Relaxed surfaces of BiTlP2O8 (Pm)

Miller indices refer to the conventional cell with roughly a = 4.8 Å, b = 7.0 Å, c = 4.6 Å, beta = 96.0°. A slab's termination, or an adsorbate's site, needn't be the most stable one. Unless it was free, the lattice is the bulk crystal's, which may come from another functional.

A (101) slab (4 Bi, 32 O, 8 P and 4 Tl atoms), relaxed in r2SCAN+rVV10 with the first 20 atoms held:
48
Lattice="6.8684 0 0 0 6.9079 0 0 0 27.1857" pbc="T T F"
Bi 0.02 0 11.41
P 3.444 0 11.448
O 0.292 2.256 11.705
O 0.292 4.651 11.705
O 3.556 1.211 12.414
O 3.556 5.697 12.414
P 0.277 3.454 12.668
Tl 3.717 3.454 12.75
O 1.173 0 13.558
O 1.494 3.454 13.628
O 5.899 3.454 13.574
O 5.621 0 13.828
P 0.068 0 14.612
Bi 3.513 0 14.574
O 3.785 2.256 14.869
O 3.785 4.651 14.869
O 0.181 1.211 15.578
O 0.181 5.697 15.578
P 3.77 3.454 15.832
Tl 0.341 3.454 15.914
O 1.298 0 7.39
O 5.633 0 7.391
P 0.047 0 8.216
Bi 3.584 0 8.263
O 3.78 2.221 8.51
O 3.78 4.687 8.51
O 0.019 1.214 9.253
O 0.019 5.694 9.253
P 3.622 3.454 9.379
Tl 0.111 3.454 9.692
O 2.3 3.454 10.195
O 4.55 0 10.39
O 4.739 3.454 10.511
O 2.135 0 10.654
O 2.518 3.454 16.721
O 4.678 0 16.793
O 4.998 3.454 16.752
O 2.269 0 17.139
Bi 0.082 0 17.649
P 3.603 0 17.935
O 0.353 2.252 17.972
O 0.353 4.656 17.972
O 3.779 1.234 18.836
O 3.779 5.674 18.836
Tl 3.735 3.454 18.921
P 0.328 3.454 18.97
O 1.614 3.454 19.817
O 5.894 3.454 19.785

A (010) slab (2 Bi, 16 O, 4 P and 2 Tl atoms), relaxed in r2SCAN+rVV10 with the first 10 atoms held:
24
Lattice="4.6268 0 0 -0.3845 4.697 0 0 0 27.2303" pbc="T T F"
O 2.907 1.513 11.895
P 1.377 1.704 11.895
O 1.146 3.237 11.895
Tl 3.551 4.117 11.895
O 0.708 1.012 13.092
O 3.438 3.761 14.138
Bi 0.705 0.611 15.349
O 3.284 1.508 15.349
O 1.333 2.966 15.349
P 2.859 2.979 15.349
O 3.32 3.867 7.326
Bi 0.462 0.664 8.485
P 2.703 3.158 8.519
O 3.005 1.657 8.603
O 1.182 3.295 8.615
O 3.393 3.93 9.723
O 0.728 1.019 10.671
O 3.435 3.756 16.564
O 0.776 0.991 17.597
Tl 3.636 4.122 18.788
O 2.903 1.451 18.916
P 1.359 1.587 18.897
O 1.134 3.127 18.946
O 0.665 0.811 20.031

A (010) slab (3 Bi, 24 O, 6 P and 3 Tl atoms), relaxed in r2SCAN+rVV10 with the first 14 atoms held:
36
Lattice="4.6268 0 0 -0.3845 4.697 0 0 0 34.1382" pbc="T T F"
O 0.708 1.012 13.092
O 3.438 3.761 14.138
Bi 0.705 0.611 15.349
O 3.284 1.508 15.349
O 1.333 2.966 15.349
P 2.859 2.979 15.349
O 3.438 3.761 16.56
O 0.708 1.012 17.605
O 2.907 1.513 18.803
P 1.377 1.704 18.803
O 1.146 3.237 18.803
Tl 3.551 4.117 18.803
O 0.708 1.012 20
O 3.438 3.761 21.046
O 3.319 3.898 7.379
Bi 0.466 0.699 8.516
P 2.703 3.192 8.575
O 3.008 1.692 8.657
O 1.182 3.329 8.666
O 3.393 3.966 9.779
O 0.755 1.048 10.68
O 2.914 1.554 11.942
P 1.387 1.732 11.905
O 1.126 3.253 11.939
Tl 3.535 4.131 11.954
O 1.327 2.97 22.245
Bi 0.709 0.622 22.257
O 3.277 1.508 22.257
P 2.854 2.98 22.253
O 3.426 3.756 23.471
O 0.766 0.999 24.506
Tl 3.626 4.128 25.693
O 2.893 1.456 25.825
P 1.349 1.593 25.807
O 1.125 3.134 25.855
O 0.655 0.817 26.94
